Relaxed surfaces of Y3CuO (Cmcm)

Miller indices refer to the conventional cell with roughly a = 3.6 Å, b = 12.1 Å, c = 9.4 Å. A slab's termination, or an adsorbate's site, needn't be the most stable one. Unless it was free, the lattice is the bulk crystal's, which may come from another functional.

A (012) slab (10 Cu, 10 O and 30 Y atoms, net moment 7.9 μB), relaxed in r2SCAN:
50
Lattice="3.594 0 0 0 25.8852 0 0 0 26.2627" pbc="T T F"
Cu 0 0.164 8.085
Y 0 5.389 8.082
Y 1.797 2.376 8.485
O 0 22.318 8.705
Y 1.797 23.917 8.71
Y 1.797 20.653 8.784
Y 1.797 16.889 9.038
O 0 9.727 9.244
Y 1.797 10.799 9.76
Y 0 14.109 9.867
Cu 0 18.806 9.966
Cu 1.797 5.756 10.118
Y 0 8.036 10.603
Y 0 0.437 10.869
O 1.797 2.116 10.939
O 1.797 15.269 10.869
Y 0 3.723 11.056
Y 0 22.301 11.217
Y 1.797 19.552 12.042
Cu 1.797 24.399 11.996
Cu 0 11.553 12.051
Y 0 16.479 12.073
Y 1.797 13.66 12.81
Y 1.797 6.164 13.058
O 0 7.815 13.131
O 0 20.758 13.131
Y 1.797 9.466 13.204
Y 1.797 1.971 13.453
Cu 0 4.077 14.212
Y 1.797 21.964 14.221
Y 0 25.036 14.189
Cu 1.797 17.117 14.267
Y 0 19.214 15.045
Y 0 11.908 15.207
O 1.797 13.515 15.324
O 1.797 0.361 15.394
Y 0 15.193 15.393
Y 0 7.594 15.659
Cu 1.797 9.875 16.144
Cu 0 22.71 16.297
Y 0 1.521 16.396
Y 1.797 4.831 16.503
O 0 5.903 17.018
Y 1.797 24.626 17.225
Y 1.797 20.863 17.478
Y 1.797 17.598 17.552
O 0 19.197 17.557
Y 1.797 13.255 17.777
Y 0 10.242 18.181
Cu 0 15.466 18.177

A (151) slab (12 Cu, 12 O and 36 Y atoms, net moment 8 μB), relaxed in r2SCAN with the first 23 atoms held:
60
Lattice="10.0697 0 0 -3.2068 10.3341 0 0 0 26.8922" pbc="T T F"
Y 4.025 7.965 11.408
O 1.828 6.817 11.567
Y -0.369 5.669 11.727
Y 3.031 4.722 11.974
Y 9.348 0.289 12.39
Cu 5.307 3.02 12.537
O 6.221 8.18 12.547
Cu 0.273 3.006 12.556
Y 6.301 5.737 12.703
Y 2.549 1.304 13.119
Y 5.949 0.358 13.366
O 0.545 9.544 13.526
Y -1.651 8.396 13.685
Y 1.748 7.449 13.933
Y 8.066 3.016 14.349
O 8.146 0.573 14.505
Cu -1.01 5.733 14.515
Cu 4.025 5.747 14.496
Y 5.019 8.464 14.661
Y 1.266 4.031 15.078
Y 4.666 3.084 15.325
O 2.469 1.936 15.485
Y 0.273 0.788 15.644
O 4.083 0.657 8.017
Y -1.035 10.113 7.958
Y 2.441 9.536 8.124
Y -1.452 5.073 8.481
Y 8.781 0.656 8.791
Cu -0.212 7.645 8.781
Cu 4.872 8.018 8.774
O 8.951 2.91 9.01
Y 1.972 6.176 9.302
Y 5.251 5.247 9.479
O 3.162 4.1 9.625
Y 4.294 1.993 9.772
Y 0.993 2.978 9.787
Y 7.391 7.917 10.394
O 7.538 5.397 10.464
Cu 1.525 0.349 10.57
Cu 6.592 0.298 10.562
Y 7.515 3.002 10.828
Y 0.611 8.916 11.166
Y 0.465 10.149 15.918
Y 6.816 5.743 16.234
Cu -2.309 8.449 16.49
Cu 2.791 8.392 16.458
O 6.815 3.363 16.607
Y 6.988 0.844 16.657
Y -0.023 6.737 17.099
Y 3.262 5.777 17.315
O 1.116 4.642 17.401
Y -0.958 3.525 17.583
Y 2.314 2.573 17.737
O 5.39 5.834 18.071
Cu 9.519 0.746 18.265
Cu 4.476 1.111 18.332
Y 5.574 8.093 18.271
Y 5.732 3.675 18.588
Y -1.38 9.665 18.839
Y 2.176 9.04 19.014

A (112) slab (8 Cu, 8 O and 24 Y atoms, net moment 5.9 μB), relaxed in r2SCAN with the first 16 atoms held:
40
Lattice="6.291 0 0 2.0532 11.659 0 0 0 25.7387" pbc="T T F"
Y 4.498 3.792 10.957
Y 7.265 5.825 11.144
Y 4.29 7.319 11.139
Y 7.057 9.351 11.326
Cu 1.851 3.15 11.834
Y 6.239 0.965 11.855
O 5.264 5.554 12.531
O 6.291 11.384 12.531
Cu 2.387 7.958 13.228
Y 4.29 10.143 13.208
Y 3.472 1.757 13.736
Y 6.239 3.79 13.923
Y 3.263 5.284 13.918
Y 6.03 7.317 14.105
Cu 0.825 1.115 14.613
Y 7.265 10.589 14.633
Y 4.246 2.579 7.788
Cu 2.441 0.523 7.89
Y 5.477 5.964 8.215
Y 5.237 9.365 8.406
Y 2.027 7.766 8.453
Y 8.118 11.43 8.562
Cu 2.901 5.143 9.02
Y 1.045 3.014 9.098
O 5.276 1.775 9.679
O 6.32 7.582 9.745
Cu 3.423 9.99 10.443
Y 3.267 0.518 10.474
O 4.173 3.466 15.335
O 5.298 9.264 15.437
Cu 1.336 5.999 15.97
Y 3.262 8.047 16.076
Y 4.535 11.416 16.561
Y 5.214 1.739 16.716
Y 2.228 3.355 16.711
Y 5.043 5.262 16.892
Cu 1.91 10.591 17.144
O 3.181 1.585 17.403
Y 6.304 8.525 17.374
O 4.668 7.245 17.566
